Relaxed structures: Pna21 ZnSiN2(010) on F-43m BN(110)

2 cells of ZnSiN2(010) on 6 of BN(110), with [001] along [1-10]; the film is strained by +3.6% and +1.7% in the plane and −1.6% along its normal. The learned potential PET-MAD placed the film on the substrate, for up to three pairs of terminations. DFT then relaxed up to 6 Å on each side of the interface, with the rest of the substrate held and the rest of the film rigid, and the same atoms of each slab alone.

The strained slab of Pna21 ZnSiN2(010) alone (48 N, 24 Si and 24 Zn atoms), relaxed in r2SCAN+rVV10:
96
Lattice="5.1061 0 0 0 10.8317 0 0 0 30.24" pbc="T T F"
N 5.053 4.436 6.526
N 5.053 9.852 6.526
Zn 4.17 0.682 6.825
Zn 4.17 6.098 6.825
N 2.238 0.761 6.896
N 2.237 6.177 6.896
Si 1.5 4.662 6.979
Si 1.5 10.078 6.979
N 2.23 3.481 8.002
N 2.23 8.897 8.002
Zn 4.261 3.576 8.112
Zn 4.261 8.992 8.112
Si 1.714 1.799 8.184
Si 1.714 7.215 8.184
N 5.068 1.72 8.361
N 5.068 7.136 8.361
N 2.513 1.134 9.61
N 2.513 6.55 9.61
Si 4.274 1.035 9.761
Zn 1.721 4.639 9.783
Si 4.273 6.451 9.761
Zn 1.721 10.055 9.784
N 4.758 4.748 9.901
N 4.758 10.164 9.901
N 4.763 2.046 11.126
N 4.763 7.461 11.126
Zn 1.722 1.911 11.296
Si 4.282 3.747 11.269
Zn 1.721 7.327 11.296
Si 4.282 9.163 11.269
N 2.523 3.823 11.435
N 2.523 9.239 11.435
N 5.076 4.445 12.661
N 5.076 9.861 12.661
Zn 4.277 0.946 12.811
Si 1.725 4.52 12.821
Zn 4.277 6.362 12.811
Si 1.725 9.936 12.821
N 2.206 0.807 12.978
N 2.206 6.223 12.978
N 2.209 3.515 14.192
N 2.209 8.931 14.192
Si 1.725 1.813 14.35
Zn 4.279 3.654 14.359
Si 1.725 7.229 14.35
Zn 4.279 9.069 14.359
N 5.075 1.735 14.507
N 5.075 7.151 14.507
N 2.523 1.11 15.733
N 2.523 6.526 15.733
Si 4.278 1.034 15.892
Zn 1.728 4.609 15.881
Si 4.278 6.45 15.892
Zn 1.728 10.025 15.881
N 4.762 4.748 16.051
N 4.762 10.164 16.051
N 4.762 2.04 17.261
N 4.762 7.456 17.261
Zn 1.728 1.902 17.43
Si 4.278 3.742 17.42
Zn 1.728 7.318 17.43
Si 4.278 9.158 17.42
N 2.523 3.821 17.58
N 2.523 9.236 17.58
N 5.076 4.445 18.804
N 5.076 9.861 18.804
Zn 4.276 0.939 18.939
Zn 4.276 6.355 18.939
Si 1.728 4.519 18.967
Si 1.728 9.935 18.967
N 2.209 0.805 19.113
N 2.209 6.221 19.113
N 2.205 3.521 20.341
N 2.205 8.937 20.341
Si 1.722 1.815 20.476
Zn 4.273 3.628 20.452
Si 1.722 7.231 20.476
Zn 4.273 9.044 20.452
N 5.065 1.715 20.628
N 5.065 7.131 20.628
N 2.512 1.131 21.883
N 2.512 6.547 21.883
Si 4.266 1.045 22.051
Zn 1.71 4.685 22.123
Si 4.266 6.461 22.051
Zn 1.71 10.1 22.123
N 4.785 4.779 22.231
N 4.785 10.194 22.231
Si 4.058 3.595 23.246
Si 4.058 9.011 23.246
N 4.793 2.077 23.347
N 4.793 7.493 23.347
Zn 1.61 2.186 23.409
Zn 1.61 7.602 23.409
N 2.512 3.83 23.714
N 2.512 9.246 23.714

The strained slab of Pna21 ZnSiN2(010) alone (48 N, 24 Si and 24 Zn atoms), relaxed in r2SCAN+rVV10:
96
Lattice="5.1061 0 0 0 10.8317 0 0 0 30.24" pbc="T T F"
N 2.19 1.281 6.527
N 2.19 6.696 6.527
Zn 4.077 1.306 6.804
Zn 4.077 6.721 6.804
N 5.04 3.055 6.887
N 5.04 8.471 6.887
Si 1.569 2.727 6.993
Si 1.568 8.143 6.993
N 2.462 3.765 8.026
N 2.461 9.181 8.026
Zn 1.633 0.195 8.114
Zn 1.633 5.61 8.114
Si 4.222 3.821 8.2
Si 4.221 9.237 8.199
N 4.692 0.096 8.37
N 4.692 5.512 8.37
N 4.669 2.812 9.603
N 4.669 8.228 9.603
Si 4.191 1.102 9.748
Si 4.191 6.519 9.748
Zn 1.645 2.943 9.798
Zn 1.645 8.359 9.798
N 2.436 1.028 9.893
N 2.436 6.444 9.893
N 4.991 0.405 11.131
N 4.991 5.82 11.131
Si 1.642 0.335 11.278
Zn 4.196 3.908 11.28
Si 1.642 5.751 11.278
Zn 4.196 9.324 11.28
N 2.127 4.049 11.444
N 2.127 9.465 11.444
N 2.124 1.338 12.654
N 2.124 6.753 12.654
Zn 4.196 1.199 12.822
Si 1.64 3.039 12.812
Zn 4.196 6.615 12.822
Si 1.64 8.455 12.812
N 4.991 3.118 12.973
N 4.991 8.534 12.973
N 2.438 3.742 14.196
N 2.438 9.158 14.196
Zn 1.639 0.243 14.346
Zn 1.639 5.659 14.346
Si 4.193 3.818 14.357
Si 4.193 9.234 14.357
N 4.675 0.105 14.514
N 4.675 5.521 14.514
N 4.677 2.813 15.728
N 4.677 8.229 15.728
Si 4.193 1.11 15.886
Zn 1.641 2.951 15.895
Si 4.193 6.526 15.886
Zn 1.641 8.367 15.895
N 2.438 1.032 16.043
N 2.438 6.448 16.043
N 4.991 0.408 17.269
N 4.991 5.824 17.269
Si 1.641 0.332 17.428
Zn 4.196 3.906 17.417
Si 1.641 5.747 17.428
Zn 4.196 9.322 17.417
N 2.124 4.045 17.587
N 2.124 9.461 17.587
N 2.124 1.338 18.797
N 2.124 6.753 18.797
Zn 4.196 1.197 18.956
Si 1.64 3.04 18.96
Zn 4.196 6.613 18.956
Si 1.64 8.456 18.96
N 4.987 3.111 19.107
N 4.987 8.527 19.107
N 2.431 3.732 20.349
N 2.431 9.148 20.349
Zn 1.643 0.23 20.437
Zn 1.643 5.646 20.437
Si 4.189 3.806 20.49
Si 4.189 9.222 20.49
N 4.668 0.103 20.631
N 4.668 5.519 20.631
N 4.687 2.802 21.87
N 4.687 8.217 21.87
Si 4.221 1.111 22.033
Si 4.221 6.526 22.033
Zn 1.633 2.897 22.132
Zn 1.633 8.313 22.132
N 2.46 1.055 22.209
N 2.46 6.47 22.209
Si 1.57 0.016 23.234
Si 1.57 5.432 23.234
N 5.041 0.345 23.348
N 5.041 5.76 23.348
Zn 4.078 4.021 23.436
Zn 4.078 9.436 23.436
N 2.196 3.991 23.716
N 2.196 9.407 23.716
